Relaxed structures from a DFT study of the aqueous cleavage of the Si-N bond of Si(NH2)3-NHBH2 (a cluster model of SiBN) by H3PO4; 3 further explicit waters

They can include metastable forms and fragments. Learned potentials proposed many of the starting structures.

The reactants' complex (1 B, 18 H, 4 N, 7 O, 1 P and 1 Si atoms, singlet), relaxed in B3LYP-D4 in a continuum of water:
32
pbc="F F F"
B -4.471 -0.713 0.124
N -3.875 0.549 -0.06
Si -2.211 0.924 -0.338
N -1.579 -0.492 -1.291
N -2.119 2.397 -1.138
N -1.101 0.938 0.974
O 3.407 0.602 -1.296
P 1.997 0.247 -0.921
O 1.52 1.339 0.15
O 1.957 -1.148 -0.119
O 0.985 0.116 -2.026
O 5.328 0.443 0.582
O -0.46 -2.459 0.404
O 3.677 -1.284 1.874
H -5.649 -0.788 0.378
H -3.797 -1.71 0.024
H -4.487 1.359 0.054
H -2.193 -0.778 -2.062
H -1.396 -1.329 -0.691
H -1.243 2.902 -1.252
H -2.837 2.717 -1.784
H -0.978 0.06 1.482
H -1.227 1.691 1.654
H -0.627 -0.257 -1.69
H 0.569 1.216 0.45
H 2.591 -1.203 0.664
H 6.104 0.019 0.185
H 4.667 0.527 -0.157
H -0.677 -2.341 1.342
H 0.413 -2.02 0.287
H 3.347 -0.86 2.681
H 4.367 -0.665 1.516

The products' complex (1 B, 18 H, 4 N, 7 O, 1 P and 1 Si atoms, singlet), relaxed in B3LYP-D4 in a continuum of water:
32
pbc="F F F"
B 2.057 1.79 -2.564
N 2.241 2.548 -1.413
Si -0.287 -1.187 -0.597
N -1.281 -0.173 -1.534
N -1.443 -1.942 0.596
N 0.575 -2.306 -1.499
O 2.253 1.342 1.334
P 1.044 0.523 1.649
O 0.781 -0.43 0.373
O 1.042 -0.324 2.885
O -0.27 1.441 1.711
O -0.786 2.539 -0.616
O -2.723 0.132 2.03
O 0.143 -2.853 2.732
H 1.851 0.604 -2.468
H 2.092 2.327 -3.648
H 2.27 2.148 -0.468
H -2.293 -0.199 -1.406
H -1.055 -0.048 -2.521
H -2.033 -1.223 1.085
H -0.913 -2.435 1.358
H -3.388 0.636 1.538
H 0.173 -2.79 -2.297
H 1.431 -2.742 -1.163
H 0.087 2.752 -0.995
H 0.536 -1.945 2.834
H -1.004 1.661 -1.013
H -2.082 -2.623 0.168
H -1.915 0.691 2.01
H 2.456 3.542 -1.442
H -0.44 1.97 0.867
H 0.883 -3.424 2.477

An intermediate (1 B, 18 H, 4 N, 7 O, 1 P and 1 Si atoms, singlet), relaxed in B3LYP-D4 in a continuum of water:
32
pbc="F F F"
B 2.163 1.059 -2.645
N 1.647 1.153 -1.347
Si 0.21 0.415 -0.661
N -1.344 0.422 -1.416
N 0.576 -1.326 -1.471
N -0.238 2.08 0.268
O -0.089 -2.13 2.415
P -0.03 -0.633 2.276
O 0.79 0.128 3.275
O -1.504 -0.009 2.302
O 0.507 -0.311 0.811
O 1.798 2.458 2.337
O -1.117 -3.182 0.156
O -2.974 -1.133 0.392
H 3.121 1.727 -2.96
H 1.649 0.321 -3.453
H 2.115 1.831 -0.743
H -1.504 -0.136 -2.253
H -1.875 1.289 -1.479
H 1.534 -1.623 -1.269
H 0.471 -1.362 -2.49
H -0.391 2.87 -0.366
H -1.087 1.981 0.834
H -0.705 -2.915 1.023
H 1.488 1.595 2.721
H -0.042 -2.049 -1.065
H 0.513 2.354 0.93
H 2.699 2.285 2.027
H -2.497 -1.99 0.296
H -1.208 -4.145 0.185
H -2.538 -0.569 -0.292
H -2.139 -0.456 1.663

An intermediate (1 B, 18 H, 4 N, 7 O, 1 P and 1 Si atoms, singlet), relaxed in B3LYP-D4 in a continuum of water:
32
pbc="F F F"
B 3.075 0.434 0.434
N 1.828 -0.088 -0.109
Si 0.456 -0.389 1.397
N -0.873 -0.646 2.781
N -0.67 -1.195 0.185
N 1.612 -1.245 2.277
O -1.957 1.322 0.049
P -0.66 2.112 0.254
O 0.16 1.225 1.395
O -0.826 3.479 0.856
O 0.249 2.051 -0.978
O 0.163 -1.811 -2.418
O -0.498 0.693 -3.172
O -3.138 0.753 -2.269
H 3.118 1.588 0.758
H 4.011 -0.308 0.565
H 1.947 -0.946 -0.654
H -0.588 -0.172 3.647
H -1.773 -0.226 2.521
H -1.147 -2.026 0.554
H -0.261 -1.475 -0.741
H 2.504 -1.562 1.905
H 1.318 0.639 -0.664
H 1.411 -1.676 3.177
H -0.029 -0.897 -2.77
H -3.669 1.513 -2.55
H 1.097 -1.972 -2.615
H -1.403 -0.475 -0.023
H -0.191 1.214 -2.381
H -1.474 0.683 -3.05
H -1.062 -1.623 3.036
H -2.729 1.025 -1.399
